Relaxed structures from a DFT study of these cases:
- the reaction MoCl5 → MoCl4* + Cl* at a full inhibitor layer of aniline (bound by aniline + OH* → C6H6N* + H2O; 4.2 per nm²), less one molecule per cell, on amorphous HfO2 with 6.7 OH per nm²
- MoCl5 adsorbed on a full inhibitor layer of aniline (bound by aniline + OH* → C6H6N* + H2O; 4.2 per nm²), less one molecule per cell, on amorphous HfO2 with 6.7 OH per nm²
- the reaction O-H* + MoCl5 → O-MoCl4* + HCl at a full inhibitor layer of aniline (bound by aniline + OH* → C6H6N* + H2O; 4.2 per nm²) on amorphous HfO2 with 6.7 OH per nm²
- the reaction O-H* + MoCl5 → O-MoCl4* + HCl at a full inhibitor layer of aniline (bound by aniline + OH* → C6H6N* + H2O; 4.2 per nm²), less one molecule per cell, on amorphous HfO2 with 6.7 OH per nm²
- the reaction [C6H6N]* + MoCl5 → Cl* + [C6H6N]MoCl4 at a full inhibitor layer of aniline (bound by aniline + OH* → C6H6N* + H2O; 4.2 per nm²), less one molecule per cell, on amorphous HfO2 with 6.7 OH per nm²
- the reaction [C6H6N]* + MoCl5 → Cl* + [C6H6N]MoCl4 at a full inhibitor layer of aniline (bound by aniline + OH* → C6H6N* + H2O; 4.2 per nm²) on amorphous HfO2 with 6.7 OH per nm²
- MoCl5 adsorbed on a full inhibitor layer of aniline (bound by aniline + OH* → C6H6N* + H2O; 4.2 per nm²) on amorphous HfO2 with 6.7 OH per nm²
- the reaction MoCl5 → MoCl4* + Cl* at a full inhibitor layer of aniline (bound by aniline + OH* → C6H6N* + H2O; 4.2 per nm²) on amorphous HfO2 with 6.7 OH per nm²

They can include metastable forms and reference structures, such as a clean host or a free molecule. Learned potentials proposed many of the starting structures, and made any amorphous part.

A slab (C18ClH28Hf28N3O59), relaxed in r2SCAN+rVV10 with the first 49 atoms held:
137
Lattice="11.0452 0 0 -0.3012 10.8186 0 0 0 30" pbc="T T F"
H 3.936 6.808 6
O 4.147 7.473 6.655
H 0.503 1.544 7.021
H 2.618 3.776 7.005
O 1.034 0.885 7.479
O 1.971 3.436 7.627
H 6.892 8.544 7.691
O 1.544 9.102 7.87
O 9.528 8.735 8.066
Hf 3.057 7.979 8.209
H 4.377 10.627 8.22
O 2.018 6.307 8.3
O 4.565 9.685 8.312
O 6.901 8.257 8.61
Hf -0.088 9.996 8.559
O 10.165 4.413 8.75
Hf 2.333 1.742 8.914
O 4.261 1.958 8.916
Hf 1.026 4.792 8.981
H 6.879 6.044 8.958
O 9.872 0.572 9.287
O 6.962 5.309 9.578
O 7.571 2.533 9.751
Hf 8.725 8.243 9.782
O 1.72 0.124 9.932
Hf 5.617 9.168 10.042
O 1.548 3.061 10.13
Hf 8.717 4.309 10.109
O 3.958 7.954 10.117
Hf 5.618 2.347 10.356
O 9.403 6.454 10.389
O 10.53 9.066 10.431
O 5.564 0.263 10.567
Hf 8.797 1.012 10.78
O 7.66 9.826 10.836
O 0.983 5.385 10.872
O 5.046 4.194 10.951
O 6.887 7.56 10.973
O 9.74 2.813 11.216
Hf 6.206 5.764 11.69
O 1.466 8.172 11.661
Hf 0.733 10.249 11.7
Hf -0.152 6.857 11.828
Hf 0.517 3.438 11.92
O 7.726 4.499 11.956
O 4.279 2.079 12.061
O 6.846 1.814 12.203
Hf 3.387 7.977 12.179
O 5.192 9.052 12.168
O 9.969 0.187 12.26
O 1.004 1.495 12.353
O 4.177 6.126 12.354
Hf 5.156 0.296 12.648
O 10.281 5.037 12.588
O 2.791 10.19 12.554
Hf 4.044 3.95 12.816
O 9.395 8.111 12.798
Hf 7.368 8.689 12.763
O 2.071 4.034 13.151
O 6.745 6.888 13.478
O 6.699 10.459 13.518
Hf 7.48 3.153 13.569
O 5.806 4.336 13.617
O 0.438 9.913 13.728
O 0.381 6.874 13.903
Hf 10.775 1.07 13.986
O -0.052 3.153 14.2
O 2.986 8.107 14.248
O 8.849 1.753 14.299
O 4.456 0.045 14.562
Hf 10.239 5.148 14.57
Hf 10.134 8.617 14.743
O 3.869 2.813 14.795
O 8.289 4.705 14.817
Hf 2.231 10.091 14.772
O 7.919 8.744 14.893
O 6.494 1.905 14.955
H 5.715 4.953 14.981
O 1.576 1.228 15.082
Hf 1.871 3.35 15.098
Hf 7.894 0.159 15.182
O 3.202 5.216 15.192
Hf 7.481 6.661 15.393
Hf 1.879 6.833 15.372
O 9.613 10.538 15.369
O 9.497 6.829 15.593
O 0.758 5.035 15.806
Hf 4.853 1.503 15.924
O 5.815 5.392 15.908
O 0.945 8.624 15.862
H 7.576 3.5 16.604
O 6.513 0.159 16.727
N 3.123 10.676 16.849
Hf 4.14 4.905 16.952
H 3.87 10.005 17.042
O 2.594 3.457 17.125
O 2.957 6.702 17.174
H 0.924 0.72 17.263
N 6.955 7.352 17.308
H 9.422 8.358 17.417
H 6.277 10.408 17.513
N 5.171 2.943 17.659
C 7.595 3.351 17.672
H 6.123 6.94 17.717
H 9.684 3.8 17.826
H 2.24 2.953 17.87
H 2.898 7.123 18.036
C 2.858 0.262 18.075
C 1.551 0.763 18.145
C 7.395 8.364 18.13
C 8.707 8.862 18.056
C 6.416 3.037 18.349
H 4.488 2.658 18.363
C 8.784 3.525 18.37
H 10.157 10.233 18.791
C 9.131 9.9 18.869
C 6.54 8.951 19.09
Cl 4.607 5.63 19.247
H 5.539 8.545 19.207
H 4.34 10.7 19.22
C 3.628 0.27 19.251
C 1.066 1.316 19.328
H 0.052 1.703 19.349
C 6.466 2.869 19.736
C 8.822 3.385 19.753
C 8.273 10.484 19.794
C 6.979 9.987 19.907
H 5.552 2.642 20.275
H 9.743 3.553 20.299
H 8.907 0.481 20.421
C 3.129 0.803 20.432
C 7.655 3.046 20.427
C 1.851 1.35 20.476
H 6.301 10.411 20.641
H 3.75 0.799 21.321
H 1.467 1.78 21.393
H 7.664 2.935 21.506
